Relaxed crystal structures

FeNbO4 (P2/c), relaxed in r2SCAN:
{"group": "P2/c", "cell": {"a": 4.662, "b": 5.63, "c": 4.982, "beta": 90.6}, "sites": [["Fe", "2e", 0, 0.1717, 0.25], ["Nb", "2f", 0.5, 0.6855, 0.25], ["O", "4g", 0.2313, 0.1154, 0.9182], ["O", "4g", 0.2742, 0.3867, 0.4228]]}

Na2RuO3 (C2/m), relaxed in r2SCAN:
{"group": "C2/m", "cell": {"a": 5.353, "b": 9.431, "c": 5.582, "beta": 108.98}, "sites": [["Na", "2a", 0, 0, 0], ["Na", "2d", 0, 0.5, 0.5], ["Na", "4g", 0, 0.3412, 0], ["Ru", "4h", 0, 0.1649, 0.5], ["O", "4i", 0.2047, 0, 0.7092], ["O", "8j", 0.2377, 0.1811, 0.2946]]}
